Relaxed structures: Pm-3m TlCl(110) on R-3c TeO3(01-12)

4 cells of TlCl(110) on 3 of TeO3(01-12), with [1-10] along [01-1-1]; the film is strained by −3.5% and −3.5% in the plane and +3.2% along its normal. The learned potential PET-MAD placed the film on the substrate, for up to three pairs of terminations. DFT then relaxed up to 6 Å on each side of the interface, with the rest of the substrate held and the rest of the film rigid, and the same atoms of each slab alone.

The interface (28 Cl, 108 O, 36 Te and 28 Tl atoms), relaxed in r2SCAN+rVV10:
200
Lattice="0 5.1811 0 -14.6491 0 0 0 0 53.76" pbc="T T F"
O -12.841 4.127 6.715
O -7.958 4.127 6.715
O -3.075 4.127 6.715
O -11.181 2.418 7.886
O -6.298 2.418 7.886
O -1.415 2.418 7.886
O -10.513 5.045 7.988
O -5.63 5.045 7.988
O -0.747 5.045 7.988
Te -12.195 4.055 8.389
Te -7.312 4.055 8.389
Te -2.429 4.055 8.389
Te -9.78 1.45 8.738
Te -4.897 1.45 8.738
Te -0.014 1.45 8.738
O -13.001 0.573 9.023
O -8.118 0.573 9.023
O -3.235 0.573 9.023
O -13.738 3.06 9.118
O -8.855 3.06 9.118
O -3.972 3.06 9.118
O -11.514 3.898 10.256
O -6.631 3.898 10.256
O -1.748 3.898 10.256
O -10.563 1.294 10.422
O -5.68 1.294 10.422
O -0.796 1.294 10.422
O -13.081 2.102 11.598
O -8.198 2.102 11.598
O -3.315 2.102 11.598
O -13.793 4.711 11.581
O -8.91 4.711 11.581
O -4.027 4.711 11.581
Te -12.205 3.747 12.091
Te -7.322 3.747 12.091
Te -2.439 3.747 12.091
Te -14.645 1.151 12.17
Te -9.762 1.151 12.17
Te -4.879 1.151 12.17
O -11.33 0.186 12.646
O -6.447 0.186 12.646
O -1.564 0.186 12.646
O -10.644 2.777 12.646
O -5.761 2.777 12.646
O -0.878 2.777 12.646
O -13.963 1.013 13.921
O -9.08 1.013 13.921
O -4.197 1.013 13.921
O -12.894 3.604 13.921
O -8.011 3.604 13.921
O -3.128 3.604 13.921
O -11.33 1.84 15.196
O -6.447 1.84 15.196
O -1.564 1.84 15.196
O -10.644 4.431 15.196
O -5.761 4.431 15.196
O -0.878 4.431 15.196
Te -9.766 0.869 15.695
Te -4.883 0.869 15.695
Te 0 0.869 15.695
Te -12.208 3.459 15.695
Te -7.325 3.459 15.695
Te -2.442 3.459 15.695
O -13.772 2.487 16.194
O -8.889 2.487 16.194
O -4.005 2.487 16.194
O -13.085 5.078 16.194
O -8.202 5.078 16.194
O -3.319 5.078 16.194
O -10.453 0.724 17.469
O -5.57 0.724 17.469
O -0.687 0.724 17.469
O -11.521 3.314 17.469
O -6.638 3.314 17.469
O -1.755 3.314 17.469
O -13.085 1.551 18.744
O -8.202 1.551 18.744
O -3.319 1.551 18.744
O -13.772 4.141 18.744
O -8.889 4.141 18.744
O -4.005 4.141 18.744
Te -9.766 0.579 19.243
Te -4.883 0.579 19.243
Te 0 0.579 19.243
Te -12.208 3.17 19.243
Te -7.325 3.17 19.243
Te -2.442 3.17 19.243
O -10.644 2.198 19.742
O -5.761 2.198 19.742
O -0.878 2.198 19.742
O -11.33 4.788 19.742
O -6.447 4.788 19.742
O -1.564 4.788 19.742
O -13.963 0.434 21.017
O -9.08 0.434 21.017
O -4.197 0.434 21.017
O -12.894 3.025 21.017
O -8.011 3.025 21.017
O -3.128 3.025 21.017
O -11.33 1.261 22.292
O -6.447 1.261 22.292
O -1.564 1.261 22.292
O -10.644 3.852 22.292
O -5.761 3.852 22.292
O -0.878 3.852 22.292
Te -9.771 0.288 22.818
Te -4.886 0.288 22.834
Te 0 0.29 22.83
Te -12.208 2.88 22.808
Te -7.326 2.884 22.763
Te -2.439 2.882 22.758
O -13.785 1.923 23.305
O -8.88 1.92 23.304
O -3.988 1.914 23.321
O -13.079 4.507 23.318
O -8.185 4.499 23.309
O -3.315 4.483 23.335
O -6.552 2.743 24.519
O -1.679 2.74 24.512
O -10.448 0.132 24.601
O -0.697 0.155 24.642
O -11.529 2.735 24.589
O -5.555 0.141 24.652
O -8.2 0.947 25.764
O -8.946 3.491 25.812
O -13.118 0.984 25.864
O -3.357 0.977 25.869
O -13.831 3.505 25.86
O -4.089 3.45 25.955
Te -7.334 2.574 26.194
Te -2.418 2.584 26.2
Te -12.233 2.584 26.372
Te -9.76 5.169 26.422
Te -0.005 5.148 26.475
Te -4.898 5.157 26.511
O -10.655 1.627 26.885
O -6.546 4.137 26.936
O -11.373 4.215 26.887
O -1.696 4.172 26.904
O -5.951 1.574 27.034
O -1.028 1.597 27.005
O -9.087 5.046 28.109
O -14.12 5.003 28.181
O -4.335 5.071 28.228
Cl -12.764 2.431 28.698
Tl -6.953 5.088 29.777
Tl -10.714 5.043 29.979
Cl -9.015 2.481 30.371
Tl -3.293 5.077 30.408
Cl -5.13 2.497 30.469
Cl -1.327 2.49 30.47
Tl -14.335 5.082 30.549
Tl -6.977 2.491 32.895
Tl -10.529 2.485 33.126
Tl -3.357 2.492 33.096
Cl -8.8 5.08 33.185
Cl -5.144 5.083 33.22
Tl -14.317 2.492 33.268
Cl -12.425 5.081 33.26
Cl -1.465 5.082 33.325
Cl -12.454 2.49 35.931
Cl -8.792 2.49 35.931
Cl -5.129 2.49 35.931
Cl -1.467 2.49 35.931
Tl -14.285 5.081 35.931
Tl -10.623 5.081 35.931
Tl -6.961 5.081 35.931
Tl -3.298 5.081 35.931
Tl -14.285 2.49 38.702
Tl -10.623 2.49 38.702
Tl -6.961 2.49 38.702
Tl -3.298 2.49 38.702
Cl -12.454 5.081 38.702
Cl -8.792 5.081 38.702
Cl -5.129 5.081 38.702
Cl -1.467 5.081 38.702
Cl -12.454 2.49 41.473
Cl -8.792 2.49 41.473
Cl -5.129 2.49 41.473
Cl -1.467 2.49 41.473
Tl -14.285 5.081 41.473
Tl -10.623 5.081 41.473
Tl -6.961 5.081 41.473
Tl -3.298 5.081 41.473
Tl -14.286 2.491 44.271
Tl -10.623 2.491 44.271
Tl -6.961 2.491 44.271
Tl -3.299 2.491 44.271
Cl -12.457 5.081 44.326
Cl -8.795 5.081 44.326
Cl -5.133 5.081 44.326
Cl -1.47 5.081 44.326
Cl -12.465 2.49 46.947
Cl -8.803 2.49 46.947
Cl -5.14 2.49 46.947
Cl -1.478 2.49 46.947
Tl -14.298 5.076 46.999
Tl -10.636 5.076 46.999
Tl -6.973 5.076 46.999
Tl -3.311 5.076 46.999

The strained slab of Pm-3m TlCl(110) alone (28 Cl and 28 Tl atoms), relaxed in r2SCAN+rVV10:
56
Lattice="0 5.1811 0 -14.6491 0 0 0 0 30.24" pbc="T T F"
Tl -14.308 5.074 6.821
Tl -6.99 5.075 6.831
Tl -3.3 5.077 6.816
Cl -12.467 2.48 6.863
Cl -8.817 2.481 6.887
Cl -5.138 2.494 6.903
Cl -1.479 2.493 6.889
Tl -10.661 5.059 6.853
Cl -12.455 5.096 9.507
Cl -8.827 5.099 9.495
Cl -5.139 5.084 9.485
Cl -1.454 5.083 9.507
Tl -14.287 2.496 9.551
Tl -10.637 2.51 9.551
Tl -6.976 2.501 9.56
Tl -3.293 2.493 9.557
Cl -12.456 2.494 12.356
Cl -8.793 2.494 12.356
Cl -5.131 2.494 12.356
Cl -1.469 2.494 12.356
Tl -14.287 5.085 12.356
Tl -10.625 5.085 12.356
Tl -6.962 5.085 12.356
Tl -3.3 5.085 12.356
Tl -14.287 2.494 15.127
Tl -10.625 2.494 15.127
Tl -6.962 2.494 15.127
Tl -3.3 2.494 15.127
Cl -12.456 5.085 15.127
Cl -8.793 5.085 15.127
Cl -5.131 5.085 15.127
Cl -1.469 5.085 15.127
Cl -12.456 2.494 17.898
Cl -8.793 2.494 17.898
Cl -5.131 2.494 17.898
Cl -1.469 2.494 17.898
Tl -14.287 5.085 17.898
Tl -10.625 5.085 17.898
Tl -6.962 5.085 17.898
Tl -3.3 5.085 17.898
Tl -14.287 2.495 20.696
Tl -10.625 2.495 20.696
Tl -6.963 2.495 20.696
Tl -3.3 2.495 20.696
Cl -12.459 5.085 20.751
Cl -8.797 5.085 20.751
Cl -5.134 5.085 20.751
Cl -1.472 5.085 20.751
Cl -12.467 2.494 23.372
Cl -8.804 2.494 23.372
Cl -5.142 2.494 23.372
Cl -1.48 2.494 23.372
Tl -14.3 5.08 23.424
Tl -10.638 5.08 23.424
Tl -6.975 5.08 23.424
Tl -3.313 5.08 23.424
